Relaxed point defects in LaSc3S8Ag4 (P3m1)

Each is one defect in a periodic cell, named by the atoms that it adds and removes. Nearby atoms may have rearranged, and its site needn't be the most stable one. Unless it was free, the lattice is the bulk crystal's, which may come from another functional.

S in place of one La atom (Ag12La2S25Sc9, charge +1), loosely relaxed in r2SCAN:
48
Lattice="3.9253 -6.7988 6.6193 -7.8505 0 6.6193 -3.9253 -6.7988 -6.6193" pbc="T T T"
S -3.923 -6.783 -6.093
Ag -2.119 -7.893 -2.832
Ag -5.862 -7.781 -2.835
Ag -3.814 -4.674 -2.833
S -3.992 -9.087 -1.458
S -1.878 -5.669 -1.442
S -5.889 -5.565 -1.449
Sc -2.065 -10.266 -0.169
Sc -7.875 -6.651 -0.162
Sc -1.841 -3.422 -0.147
Sc -6.001 -10.121 -0.004
Sc -0.007 -6.92 0.005
La -3.925 -6.778 0.35
S -3.969 -11.304 1.214
S 0.015 -4.561 1.222
S -7.825 -4.478 1.214
S -0.01 -11.626 1.309
S -10.075 -7.764 1.305
S -1.702 -0.967 1.308
S -1.738 -8.226 1.376
S -6.265 -7.966 1.374
S -3.778 -4.167 1.385
Ag -7.819 -11.444 3.737
Ag -3.955 -11.372 3.663
Ag 2.067 -7.833 3.74
Ag 0.062 -4.518 3.667
Ag -7.848 -4.418 3.657
Ag -6.021 -1.084 3.738
Ag -5.838 -7.986 3.794
Ag -1.914 -7.849 3.798
Ag -4.018 -4.53 3.803
S -5.823 -12.413 5.049
S 1.898 -5.61 5.049
S -7.895 -9.105 5.113
S -3.878 -9.102 5.099
S 0.073 -9.056 5.12
S -5.968 -5.665 5.108
S -1.939 -5.579 5.098
S -7.853 -2.313 5.069
S -3.95 -2.177 5.115
Sc -5.79 -10.254 6.417
Sc 0.02 -6.664 6.42
Sc -6.005 -3.433 6.43
Sc -1.843 -10.115 6.624
La -3.914 -6.778 6.867
S -6.102 -8.214 7.955
S -1.604 -7.947 7.957
S -4.082 -4.186 7.953

S in place of one La atom (Ag12La2S25Sc9, charge -1), loosely relaxed in r2SCAN:
48
Lattice="3.9253 -6.7988 6.6193 -7.8505 0 6.6193 -3.9253 -6.7988 -6.6193" pbc="T T T"
S -4.106 -6.708 -5.464
Ag -1.871 -7.995 -2.81
Ag -6.078 -7.886 -2.81
Ag -3.885 -4.363 -2.827
S -3.983 -9.096 -1.612
S -1.849 -5.625 -1.556
S -5.929 -5.563 -1.529
Sc -2.06 -10.25 -0.24
Sc -1.854 -3.382 -0.142
Sc -7.895 -6.85 -0.02
La -3.918 -6.757 0.092
S -3.964 -11.295 1.162
S -0.008 -4.572 1.204
S -7.817 -4.533 1.231
S -0.228 -11.4 1.349
S -1.786 -8.158 1.29
S -6.036 -8.059 1.332
S -3.818 -4.222 1.323
S -9.482 -8.104 1.388
S -2.066 -0.907 1.352
Ag -4.039 -11.481 3.593
Ag 0.077 -4.548 3.632
Ag -7.893 -4.267 3.646
Ag -1.975 -7.889 3.731
Ag -4.103 -4.697 3.71
Ag -5.765 -7.88 3.762
S -1.976 -5.613 5.034
S 1.863 -5.62 5.034
S -5.783 -12.474 5.142
S -3.896 -9.186 5.085
S -7.807 -9.149 5.127
S 0.047 -9.003 5.13
S -6.009 -5.677 5.12
S -3.969 -2.303 5.104
S -7.811 -2.297 5.202
Sc -0.021 -6.675 6.414
Sc -5.839 -10.337 6.484
Sc -2.008 -3.375 6.531
Sc -1.903 -10.176 6.558
Sc -7.854 -6.898 6.563
Sc -5.872 -3.331 6.636
La -3.964 -6.842 6.776
S -1.679 -7.997 7.932
S -6.123 -8.207 7.969
S -3.886 -4.338 7.973
Ag -5.455 -7.765 10.293
Ag -2.289 -7.79 10.298
Ag -3.851 -4.907 10.363

S in place of one La atom (Ag12La2S25Sc9, charge -3), loosely relaxed in r2SCAN:
48
Lattice="3.9253 -6.7988 6.6193 -7.8505 0 6.6193 -3.9253 -6.7988 -6.6193" pbc="T T T"
Ag -2.068 -8.035 -2.903
Ag -5.863 -7.925 -2.861
Ag -3.827 -4.605 -2.395
S -3.991 -9.167 -1.553
S -1.815 -5.795 -1.565
S -5.959 -5.631 -1.498
Sc -1.726 -10.43 0.022
Sc -8.017 -6.897 -0.02
Sc -1.951 -3.202 0.023
La -3.936 -6.874 0.072
S 0.032 -12.181 0.574
S -3.886 -11.318 1.135
S -0.043 -4.541 1.145
S -7.876 -4.593 1.207
S -6.117 -8.077 1.342
S -9.757 -8.032 1.282
S -1.778 -8.021 1.339
S -3.923 -4.346 1.316
S -2.039 -1.144 1.317
S 0.03 -10.621 1.902
Ag -3.836 -11.376 3.516
Ag -0.041 -4.509 3.536
Ag -7.85 -4.448 3.616
Ag -5.784 -7.961 3.775
Ag -2.094 -7.877 3.766
Ag -3.967 -4.623 3.754
S -5.622 -12.416 4.934
S 1.729 -5.595 4.938
S -5.986 -5.679 5.05
S -3.902 -9.212 5.084
S -1.921 -5.6 5.062
S -7.887 -2.411 5.103
S -3.974 -2.286 5.098
S -7.828 -9.156 5.171
S -0.006 -8.996 5.161
Sc -2.012 -3.396 6.514
Sc -1.951 -10.202 6.568
Sc -7.841 -6.862 6.564
Sc 0.14 -6.83 6.597
Sc -5.94 -3.294 6.588
Sc -6.053 -10.427 6.651
La -3.921 -6.832 6.666
S -1.758 -8.056 7.976
S -6.055 -8.02 7.953
S -3.941 -4.323 7.953
Ag -5.385 -7.662 10.285
Ag -2.392 -7.734 10.329
Ag -3.888 -5.098 10.303

S in place of one La atom (Ag12La2S25Sc9, charge -5), loosely relaxed in r2SCAN:
48
Lattice="3.9253 -6.7988 6.6193 -7.8505 0 6.6193 -3.9253 -6.7988 -6.6193" pbc="T T T"
S -3.929 -6.799 -3.223
Ag -6.11 -8.006 -2.994
S -3.932 -9.499 -1.435
S -6.254 -5.431 -1.429
S -1.584 -5.435 -1.436
La -3.917 -6.792 -0.502
Sc -1.903 -10.261 -0.056
Sc -5.838 -10.191 -0.023
Sc -7.929 -6.808 -0.026
Sc -0.024 -6.76 -0.03
Sc -5.913 -3.43 -0.021
Sc -1.92 -3.318 -0.026
S -0.006 -11.163 1.133
S -2.12 -1.212 1.144
S -3.905 -11.419 1.206
S -9.641 -8.02 1.168
S -5.959 -7.98 1.217
S -1.868 -7.977 1.212
S -7.94 -4.483 1.223
S 0.082 -4.476 1.219
S -3.936 -4.428 1.219
Ag -4.211 -11.606 3.548
Ag -0.042 -11.094 3.615
Ag 0.178 -4.747 3.584
Ag -7.818 -4.164 3.58
Ag -9.606 -8.025 3.651
Ag -2.079 -7.936 3.658
Ag -5.765 -7.833 3.659
Ag -3.909 -4.64 3.661
S -3.949 -9.146 5.02
S -0.039 -9.088 5.048
S -1.901 -5.658 5.016
S -5.944 -5.598 5.026
S -7.83 -8.986 5.052
S 1.924 -5.677 5.105
S -3.868 -2.3 5.064
S -5.887 -12.44 5.153
S -7.802 -2.261 5.175
Sc -6.021 -10.25 6.513
Sc 0.122 -6.875 6.495
Sc -5.853 -3.26 6.539
La -3.93 -6.807 6.639
S -6.077 -8.029 7.937
S -1.781 -8.028 7.923
S -3.899 -4.34 7.94
Ag -5.487 -7.781 10.29
Ag -2.381 -7.692 10.256
Ag -3.943 -5.101 10.253

S in place of one La atom (Ag12La2S25Sc9, charge -2, atomic moments summing to 0.8 μB), loosely relaxed in r2SCAN:
48
Lattice="3.9253 -6.7988 6.6193 -7.8505 0 6.6193 -3.9253 -6.7988 -6.6193" pbc="T T T"
Ag -5.872 -7.978 -2.867
Ag -2.03 -7.964 -2.883
Ag -3.904 -4.636 -2.497
S -3.945 -9.17 -1.52
S -5.97 -5.668 -1.457
S -1.852 -5.713 -1.523
Sc -1.813 -10.358 -0.091
Sc -7.998 -6.907 0.042
Sc -5.883 -3.414 -0.003
Sc -1.942 -3.243 0.009
La -3.925 -6.854 0.12
S 0.005 -12.187 0.356
S -3.877 -11.344 1.155
S -7.91 -4.581 1.219
S -0.011 -4.545 1.166
S -1.761 -8.059 1.333
S -9.787 -7.998 1.297
S -3.927 -4.337 1.346
S -2.016 -1.16 1.308
S -6.1 -8.085 1.363
S 0.006 -10.736 1.781
Ag -3.693 -11.343 3.542
Ag -0.183 -4.476 3.552
Ag -7.856 -4.44 3.632
Ag -5.783 -7.94 3.793
Ag -2.048 -7.921 3.765
Ag -3.931 -4.603 3.788
S -5.573 -12.386 4.896
S 1.684 -5.573 4.883
S -3.903 -9.205 5.097
S -7.835 -9.109 5.129
S -5.983 -5.661 5.061
S -1.907 -5.626 5.089
S -7.876 -2.392 5.11
S -3.948 -2.282 5.133
S -0.014 -9.038 5.167
Sc -7.841 -6.844 6.548
Sc -6.016 -10.376 6.559
Sc 0.124 -6.878 6.641
Sc -2.006 -3.411 6.555
Sc -5.932 -3.279 6.604
La -3.924 -6.826 6.679
S -6.075 -8.055 7.948
S -1.769 -8.06 7.998
S -3.936 -4.325 7.977
Ag -5.403 -7.677 10.287
Ag -3.88 -5.125 10.329
Ag -2.386 -7.726 10.355

S in place of one La atom (Ag12La2S25Sc9, charge -4, atomic moments summing to 0.8 μB), loosely relaxed in r2SCAN:
48
Lattice="3.9253 -6.7988 6.6193 -7.8505 0 6.6193 -3.9253 -6.7988 -6.6193" pbc="T T T"
S -3.809 -6.734 -3.207
Ag -5.895 -8.111 -2.945
S -4.051 -9.445 -1.491
S -6.246 -5.538 -1.476
S -1.594 -5.455 -1.478
La -3.902 -6.783 -0.427
Sc -1.931 -10.274 -0.094
Sc -5.924 -3.457 -0.056
Sc -7.958 -6.826 -0.026
Sc -0.032 -6.813 -0.04
Sc -1.934 -3.298 -0.022
S -0.048 -11.159 1.127
S -3.94 -11.388 1.195
S -9.679 -8.037 1.174
S -5.981 -7.988 1.222
S -1.89 -8.005 1.209
S -7.94 -4.512 1.213
S 0.04 -4.513 1.199
S -3.945 -4.422 1.221
S -2.131 -1.21 1.232
Ag -4.243 -11.517 3.557
Ag 0.015 -11.024 3.598
Ag -9.367 -7.736 3.611
Ag 0.162 -4.735 3.574
Ag -7.713 -4.167 3.568
Ag -2.096 -7.908 3.655
Ag -5.747 -7.847 3.661
Ag -3.915 -4.64 3.668
S -3.943 -9.171 5.019
S -7.853 -9.038 5.047
S -1.912 -5.673 5.035
S -5.957 -5.631 5.031
S -3.907 -2.302 5.041
S -0.037 -9.077 5.086
S 1.885 -5.672 5.105
S -5.896 -12.449 5.152
S -7.83 -2.273 5.167
Sc -6.018 -10.272 6.518
Sc 0.093 -6.846 6.538
Sc -5.883 -3.283 6.539
Sc -1.994 -3.401 6.602
La -3.937 -6.828 6.652
S -1.791 -8.071 7.918
S -6.09 -8.048 7.936
S -3.952 -4.36 7.946
Ag -5.436 -7.733 10.267
Ag -2.335 -7.702 10.265
Ag -3.932 -5.081 10.271

S in place of one Sc atom (Ag12La3S25Sc8, charge +1), loosely relaxed in r2SCAN:
48
Lattice="3.9253 -6.7988 6.6193 -7.8505 0 6.6193 -3.9253 -6.7988 -6.6193" pbc="T T T"
Ag -1.993 -7.938 -2.855
Ag -5.946 -7.774 -2.817
Ag -4.007 -4.539 -2.73
S -3.993 -9.08 -1.541
S -1.98 -5.611 -1.469
S -5.99 -5.587 -1.426
Sc -2.01 -10.075 -0.265
Sc -7.925 -6.989 -0.198
La -11.733 -6.789 0.008
Sc -1.947 -3.39 0.068
La -3.987 -6.789 0.274
S -3.826 -11.283 1.192
S 0.022 -4.648 1.22
S -9.648 -8.075 1.322
S -1.725 -8.07 1.291
S -8.14 -4.353 1.333
S -6.186 -8.057 1.362
S -3.99 -4.23 1.359
S -2.104 -1.182 1.362
S 0.204 -11.041 1.454
Ag -4.06 -11.296 3.607
Ag 0.076 -4.446 3.64
Ag -2.005 -7.907 3.717
Ag -3.893 -4.704 3.749
Ag -7.941 -4.588 3.729
Ag -5.882 -1.103 3.74
Ag -7.662 -11.326 3.8
Ag -5.795 -8.1 3.792
Ag 2.161 -7.889 3.822
S -5.756 -12.55 5.026
S -3.781 -9.144 4.987
S -7.943 -9.009 5.045
S -6 -5.667 5.02
S 1.928 -5.595 5.039
S 0.089 -9.014 5.122
S -1.839 -5.585 5.072
S -3.917 -2.355 5.095
S -7.842 -2.403 5.151
Sc -1.858 -10.04 6.416
Sc -7.962 -6.838 6.393
La -3.902 -6.837 6.554
Sc 0.041 -6.756 6.602
Sc -5.887 -3.46 6.618
Sc -1.967 -3.422 6.623
S -5.928 -10.18 7.237
S -1.778 -7.996 7.92
S -6.021 -8.239 8.043
S -3.932 -4.407 7.956

S in place of one Sc atom (Ag12La3S25Sc8, charge -1), loosely relaxed in r2SCAN:
48
Lattice="3.9253 -6.7988 6.6193 -7.8505 0 6.6193 -3.9253 -6.7988 -6.6193" pbc="T T T"
La -3.902 -6.678 -6.373
Ag -2.009 -7.956 -2.784
Ag -5.863 -7.76 -2.805
Ag -4.162 -4.592 -2.672
S -4.041 -9.153 -1.551
S -1.997 -5.558 -1.57
S -6.13 -5.626 -1.369
Sc -7.933 -7.107 -0.155
Sc -1.976 -10.189 -0.026
Sc -1.934 -3.368 0.03
La -4.02 -6.825 0.121
S -4.014 -11.334 1.187
S -1.766 -7.956 1.235
S -0.004 -4.636 1.219
S -3.962 -4.29 1.323
S -7.859 -3.977 1.31
S -9.641 -8.131 1.391
S -6.158 -8.105 1.371
S -2.185 -1.224 1.393
S -0.47 -11.175 1.572
Ag -4.253 -11.341 3.601
Ag -1.519 -7.663 3.627
Ag 0.063 -4.567 3.645
Ag -7.494 -11.265 3.74
Ag -3.962 -4.751 3.72
Ag -7.928 -4.487 3.682
Ag -5.887 -0.991 3.706
Ag -5.773 -8.765 3.762
S -3.395 -9.104 4.606
S -6.034 -5.645 4.992
S -7.939 -9.022 5.094
S 0.182 -9.022 5.125
S -1.917 -5.584 5.067
S 1.924 -5.589 5.102
S -3.986 -2.383 5.083
S -5.768 -12.554 5.171
S -7.806 -2.36 5.243
Sc -1.824 -10.059 6.425
Sc -7.984 -6.797 6.356
La -4.039 -7.08 6.457
Sc -0.003 -6.769 6.573
Sc -5.9 -3.507 6.624
Sc -2.041 -3.476 6.595
S -5.513 -9.68 7.141
S -1.794 -7.973 7.895
S -3.971 -4.555 7.911
S -6.122 -7.943 8.178
Ag -5.453 -7.788 10.499

S in place of one Sc atom (Ag12La3S25Sc8, charge -3), loosely relaxed in r2SCAN:
48
Lattice="3.9253 -6.7988 6.6193 -7.8505 0 6.6193 -3.9253 -6.7988 -6.6193" pbc="T T T"
Ag -5.884 -7.897 -2.871
Ag -2.134 -7.925 -2.867
Ag -4.091 -4.522 -2.812
S -4.062 -9.183 -1.552
S -6.133 -5.636 -1.602
S -2.038 -5.548 -1.581
Sc -7.917 -7 -0.123
Sc -0.095 -6.774 -0.062
Sc -2.039 -3.327 -0.091
Sc -1.945 -10.156 -0.038
La -4.075 -6.759 0.023
La 0.029 -13.435 0.076
S -3.97 -11.323 1.237
S -1.932 -7.972 1.225
S -0.113 -4.437 1.197
S -9.7 -8.087 1.317
S -3.937 -4.283 1.293
S -2.14 -1.18 1.312
S -0.216 -11.085 1.396
S -6.141 -8.098 1.404
S -7.511 -4.955 1.514
Ag -1.448 -7.387 3.529
Ag -0.132 -4.685 3.618
Ag -4.137 -11.05 3.682
Ag -3.983 -4.799 3.682
Ag -5.964 -1.151 3.723
Ag -7.466 -11.118 3.827
Ag -5.83 -8.624 3.923
Ag 2.115 -7.864 3.864
Ag -7.843 -4.601 3.877
S -3.419 -8.777 4.572
S -5.742 -12.617 4.99
S 0.012 -8.999 5.117
S -8.059 -8.917 5.056
S 1.859 -5.539 5.075
S -3.953 -2.405 5.127
S -7.858 -2.348 5.106
S -5.942 -5.67 5.161
S -1.982 -5.59 5.229
Sc -2.088 -10.175 6.48
Sc -0.025 -6.763 6.587
Sc -5.895 -3.488 6.621
Sc -2.026 -3.451 6.654
La -4.108 -7.128 6.821
S -4.469 -10.25 7.032
S -1.731 -8.054 7.94
S -3.979 -4.471 7.994
S -6.396 -7.655 8.168

S in place of one Sc atom (Ag12La3S25Sc8, charge -5), loosely relaxed in r2SCAN:
48
Lattice="3.9253 -6.7988 6.6193 -7.8505 0 6.6193 -3.9253 -6.7988 -6.6193" pbc="T T T"
Ag -5.92 -7.869 -2.891
Ag -4.076 -4.878 -2.78
Ag -1.926 -7.851 -2.731
S -3.999 -9.012 -1.538
S -6.114 -5.631 -1.528
S -1.97 -5.439 -1.505
Sc -1.977 -10.034 -0.113
Sc -1.937 -3.162 -0.146
Sc -0.099 -6.574 0.026
Sc -7.756 -7.041 0.109
La -4.216 -6.6 0.34
Sc -6.293 -3.488 0.28
S -3.933 -11.344 1.081
S -1.93 -7.876 1.257
S -0.124 -4.183 1.26
S -3.821 -4.044 1.313
S -2.127 -1.021 1.285
S -5.979 -8.492 1.399
S -9.654 -8.028 1.427
S -0.361 -11.059 1.493
S -6.697 -5.52 1.727
Ag 1.175 -9.325 2.646
Ag -8.282 -4.104 3.363
Ag -4.103 -11.28 3.498
Ag -7.51 -11.692 3.656
Ag -1.646 -7.827 3.656
Ag -4.169 -4.624 3.691
Ag 0.016 -4.628 3.677
Ag -5.879 -8.982 3.876
S -3.507 -9.117 4.77
S 0.234 -8.889 5.014
S -1.973 -5.647 4.988
S 2.044 -5.377 5.053
S -3.936 -2.323 5.123
S -7.687 -2.243 5.135
S -5.598 -12.52 5.161
S -6.05 -5.534 5.177
S -7.899 -8.813 5.265
Sc 0.025 -6.732 6.392
Sc -1.986 -3.537 6.417
Sc -5.892 -3.437 6.622
La -7.758 -13.38 6.704
La -4.26 -7.138 6.759
S -4.633 -9.798 7.692
S -1.726 -7.919 7.829
S -3.901 -4.489 7.877
S -6.421 -6.985 8.446
Ag -2.158 -7.671 10.214

S in place of one Sc atom (Ag12La3S25Sc8, charge -2, atomic moments summing to 0.7 μB), loosely relaxed in r2SCAN:
48
Lattice="3.9253 -6.7988 6.6193 -7.8505 0 6.6193 -3.9253 -6.7988 -6.6193" pbc="T T T"
Ag -2.084 -7.96 -2.854
Ag -5.881 -7.858 -2.861
Ag -4.096 -4.531 -2.777
S -4.055 -9.187 -1.578
S -6.122 -5.621 -1.558
S -2.003 -5.548 -1.6
Sc -7.924 -7.042 -0.183
Sc -1.951 -10.187 -0.05
Sc -0.084 -6.776 -0.082
Sc -2.028 -3.335 -0.088
La -4.045 -6.779 -0.016
La 0.025 -13.445 0.096
S -3.995 -11.308 1.221
S -1.918 -7.994 1.232
S -0.107 -4.462 1.198
S -9.674 -8.088 1.322
S -3.931 -4.305 1.294
S -2.134 -1.206 1.322
S -0.254 -11.087 1.436
S -6.131 -8.069 1.365
S -7.54 -4.889 1.432
Ag -1.603 -7.445 3.544
Ag -0.129 -4.699 3.616
Ag -4.156 -11.123 3.654
Ag -3.978 -4.785 3.683
Ag -7.444 -11.125 3.808
Ag -5.83 -8.591 3.829
Ag -7.811 -4.577 3.82
Ag -5.964 -1.12 3.77
Ag 2.091 -7.833 3.857
S -3.478 -8.886 4.663
S -5.758 -12.583 5.048
S -0.002 -8.998 5.133
S -8.014 -8.937 5.09
S -5.943 -5.664 5.138
S 1.856 -5.557 5.077
S -7.876 -2.353 5.103
S -3.965 -2.412 5.092
S -1.968 -5.626 5.209
Sc -2.021 -10.128 6.551
Sc 0.01 -6.764 6.595
Sc -5.913 -3.48 6.618
Sc -2.029 -3.435 6.617
La -4.069 -7.056 6.833
S -4.551 -10.14 7.102
S -1.71 -8.03 7.983
S -3.977 -4.441 7.992
S -6.371 -7.691 8.152

S in place of one Sc atom (Ag12La3S25Sc8, charge -4, atomic moments summing to 0.7 μB), loosely relaxed in r2SCAN:
48
Lattice="3.9253 -6.7988 6.6193 -7.8505 0 6.6193 -3.9253 -6.7988 -6.6193" pbc="T T T"
Ag -3.97 -5.374 -3.076
Ag -5.717 -7.818 -2.908
Ag -2.137 -7.798 -2.847
S -6.031 -5.587 -1.562
S -4.018 -9.095 -1.498
S -1.957 -5.468 -1.518
Sc -1.986 -10.105 -0.131
Sc -1.935 -3.209 -0.098
Sc -7.833 -6.946 -0.018
Sc -0.051 -6.674 -0.026
La -4.115 -6.647 0.256
S -3.908 -11.303 1.195
S -1.9 -7.935 1.221
S -0.08 -4.3 1.228
S -9.671 -8.024 1.337
S -2.067 -1.066 1.294
S -0.234 -11.112 1.357
S -6.042 -8.278 1.444
S -3.775 -4.137 1.369
S -6.904 -5.303 1.659
Ag 0.709 -9.323 2.842
Ag -8.629 -4.095 3.282
Ag -4.038 -11.095 3.629
Ag -1.579 -7.552 3.591
Ag -0.077 -4.841 3.606
Ag -4.183 -4.649 3.724
Ag -5.883 -1.063 3.769
Ag -7.589 -11.17 3.859
Ag -5.792 -8.716 3.963
S -3.426 -8.923 4.747
S 1.936 -5.465 5.03
S -5.617 -12.49 5.058
S -8.026 -8.843 5.092
S -7.737 -2.354 5.072
S -3.873 -2.326 5.141
S 0.03 -8.989 5.214
S -5.984 -5.62 5.191
S -1.966 -5.596 5.165
La -7.765 -13.462 6.538
Sc 0.026 -6.717 6.506
Sc -1.988 -3.475 6.594
Sc -5.872 -3.45 6.588
Sc -2.152 -10.165 6.753
La -4.111 -7.097 6.864
S -4.527 -9.918 7.625
S -1.649 -7.923 7.967
S -3.926 -4.444 7.982
S -6.366 -7.217 8.398

Ag in place of one S atom (Ag13La3S23Sc9, charge +1), loosely relaxed in r2SCAN:
48
Lattice="3.9253 -6.7988 6.6193 -7.8505 0 6.6193 -3.9253 -6.7988 -6.6193" pbc="T T T"
La -3.943 -6.812 -6.473
Ag -5.795 -7.879 -2.905
Ag -2.042 -7.894 -2.854
Ag -3.919 -4.911 -2.894
S -3.927 -9.135 -1.53
S -5.973 -5.62 -1.521
S -1.873 -5.625 -1.506
Sc -7.87 -6.855 -0.056
Sc -1.937 -10.163 -0.038
Sc -6.003 -3.47 0.026
Sc -1.845 -3.462 0.023
La -3.934 -6.802 0.146
S -3.932 -11.257 1.243
S -7.915 -4.583 1.237
S 0.068 -4.569 1.233
S -9.62 -8.069 1.338
S -3.923 -4.257 1.284
S -2.2 -1.269 1.285
S -0.011 -11.095 1.37
S -6.109 -8.045 1.351
S -1.745 -8.038 1.382
Ag -3.952 -11.372 3.661
Ag -2.308 -7.749 3.736
Ag -7.832 -4.563 3.658
Ag -3.913 -4.634 3.719
Ag -0.013 -4.49 3.651
Ag -5.951 -1.111 3.719
Ag -7.857 -11.421 3.775
Ag -5.768 -7.891 3.767
Ag -0.014 -9.074 4.672
S -5.841 -12.444 5.086
S -3.934 -9.18 5.116
S -7.854 -9.059 5.119
S -5.933 -5.637 5.087
S -1.885 -5.614 5.109
S 1.87 -5.607 5.11
S -7.841 -2.367 5.087
S -3.913 -2.265 5.082
Sc -5.838 -3.397 6.549
Sc -5.924 -10.202 6.569
Sc -7.83 -6.839 6.576
Sc 0 -6.662 6.644
Sc -1.995 -3.362 6.563
La -3.93 -6.814 6.78
S -1.731 -8.068 7.9
S -6.099 -8.077 8
S -3.915 -4.295 7.962
Ag -5.582 -7.743 10.358

Ag in place of one S atom (Ag13La3S23Sc9, charge +3), loosely relaxed in r2SCAN:
48
Lattice="3.9253 -6.7988 6.6193 -7.8505 0 6.6193 -3.9253 -6.7988 -6.6193" pbc="T T T"
La -3.935 -6.874 -6.437
Ag -5.82 -7.805 -2.881
Ag -3.911 -5.224 -2.93
Ag -2.017 -7.812 -2.812
S -3.929 -9.092 -1.523
S -5.984 -5.555 -1.477
S -1.871 -5.564 -1.442
Sc -1.968 -10.147 -0.074
Sc -5.944 -10.114 -0.036
Sc -7.894 -6.898 -0.041
La -3.979 -6.784 0.183
Sc -6.153 -3.556 0.222
Sc -1.704 -3.551 0.229
S -3.926 -11.119 1.319
S -8.043 -4.644 1.313
S 0.182 -4.645 1.316
S -3.929 -4.232 1.291
S -2.24 -1.289 1.306
S -0.042 -11.142 1.401
S -9.611 -8.096 1.393
S -6.133 -8.029 1.393
S -1.784 -7.995 1.408
Ag -0.013 -9.068 2.937
Ag -4.033 -11.401 3.708
Ag -2.572 -7.568 3.69
Ag -7.743 -4.613 3.7
Ag -3.835 -4.647 3.728
Ag 0.014 -4.425 3.706
Ag -6.022 -1.177 3.737
Ag -7.929 -11.454 3.805
Ag -5.708 -7.911 3.794
S -5.875 -12.463 5.099
S -7.854 -9.06 5.148
S -5.901 -5.651 5.104
S -7.903 -2.42 5.138
S -3.927 -2.27 5.067
S -3.885 -9.204 5.169
S -1.818 -5.632 5.153
S 1.822 -5.638 5.176
Sc -5.929 -10.231 6.538
Sc -7.807 -6.829 6.549
Sc -5.792 -3.393 6.581
La -3.88 -6.786 6.807
Sc -0.006 -6.501 6.855
S -1.699 -8.097 7.918
S -6.042 -8.074 8.03
S -3.895 -4.281 8.007
Ag -5.285 -7.587 10.312

Ag in place of one S atom (Ag13La3S23Sc9, charge -1), loosely relaxed in r2SCAN:
48
Lattice="3.9253 -6.7988 6.6193 -7.8505 0 6.6193 -3.9253 -6.7988 -6.6193" pbc="T T T"
La -3.887 -6.833 -6.395
Ag -5.977 -7.815 -2.77
Ag -1.963 -7.905 -2.701
S -3.908 -9.164 -1.462
S -1.929 -5.635 -1.416
S -5.849 -5.709 -1.284
Sc -2.021 -10.431 -0.278
Sc -2.016 -3.349 -0.086
Sc -5.909 -10.216 0.072
Sc -7.762 -6.879 0.076
Sc -5.895 -3.472 0.137
La -3.769 -6.889 0.361
S 0.01 -4.417 1.237
S -3.864 -11.347 1.318
Ag -0.69 -8.568 1.366
S -7.89 -4.598 1.374
S -3.875 -4.249 1.374
S -2.154 -1.255 1.415
S -0.154 -11.135 1.46
S -6.062 -8.135 1.456
S -9.592 -8.044 1.485
Ag -1.92 -6.953 3.106
Ag -4.326 -8.254 3.231
Ag -1.876 -9.878 3.421
Ag -4.225 -5.536 3.387
Ag -3.773 -12.035 3.641
Ag 0.092 -4.594 3.633
Ag -7.728 -11.26 3.841
Ag 1.924 -8.133 3.781
Ag -8.048 -4.502 3.764
Ag -5.865 -1.164 3.836
S 1.955 -5.744 5.043
S -5.971 -5.374 5.092
S -5.788 -12.477 5.203
S -7.871 -9.095 5.247
S -0.068 -9.063 5.184
S -1.686 -5.523 5.239
S -7.856 -2.299 5.152
S -3.894 -2.273 5.225
S -3.98 -9.532 5.294
La -3.875 -6.892 6.369
Sc -7.719 -6.471 6.419
Sc -5.95 -10.239 6.746
Sc -0.026 -6.864 6.666
Sc -5.751 -3.355 6.702
S -6.008 -7.921 7.942
S -1.866 -8.016 7.998
S -3.895 -4.497 7.989

Ag in place of one S atom (Ag13La3S23Sc9, charge -3), loosely relaxed in r2SCAN:
48
Lattice="3.9253 -6.7988 6.6193 -7.8505 0 6.6193 -3.9253 -6.7988 -6.6193" pbc="T T T"
Ag -5.777 -7.984 -2.727
Ag -1.832 -7.979 -2.695
S -1.934 -5.619 -1.475
S -3.796 -9.191 -1.366
S -5.827 -5.713 -1.372
Sc -7.787 -6.864 -0.072
Sc -1.929 -3.399 0.005
La -11.707 -6.8 0.059
Sc -5.797 -3.471 0.153
Sc -2.07 -10.295 0.348
La -3.837 -6.882 0.308
S 0.049 -4.491 1.242
S -4.118 -11.502 1.273
S -6.144 -8.146 1.294
S -7.809 -4.641 1.327
S 0.105 -11.194 1.404
S -9.6 -8.021 1.435
S -2.068 -1.224 1.429
S -3.795 -4.296 1.469
Ag -1.239 -7.831 1.661
Ag -3.376 -8.675 3.059
Ag -1.085 -10.085 3.278
Ag -3.318 -5.954 3.288
Ag -3.552 -11.468 3.634
Ag -5.744 -7.422 3.636
Ag 0.086 -4.522 3.644
Ag -7.967 -4.647 3.716
Ag 1.942 -7.832 3.826
Ag -5.894 -1.107 3.823
Ag -7.773 -11.24 3.85
S -7.5 -8.924 5.035
S -5.731 -12.409 5.072
S -5.883 -5.322 5.074
S -7.853 -2.336 5.083
S -3.912 -2.272 5.127
S -1.722 -5.567 5.16
S 1.933 -5.547 5.186
S 0.079 -9.097 5.254
S -3.834 -9.449 5.413
Sc -7.703 -6.638 6.277
La -3.9 -6.857 6.449
Sc 0.036 -6.887 6.627
Sc -2.037 -3.431 6.552
Sc -5.855 -10.187 6.716
Sc -5.812 -3.372 6.677
S -1.805 -8.021 8
S -6.056 -7.938 7.984
S -3.932 -4.439 7.99
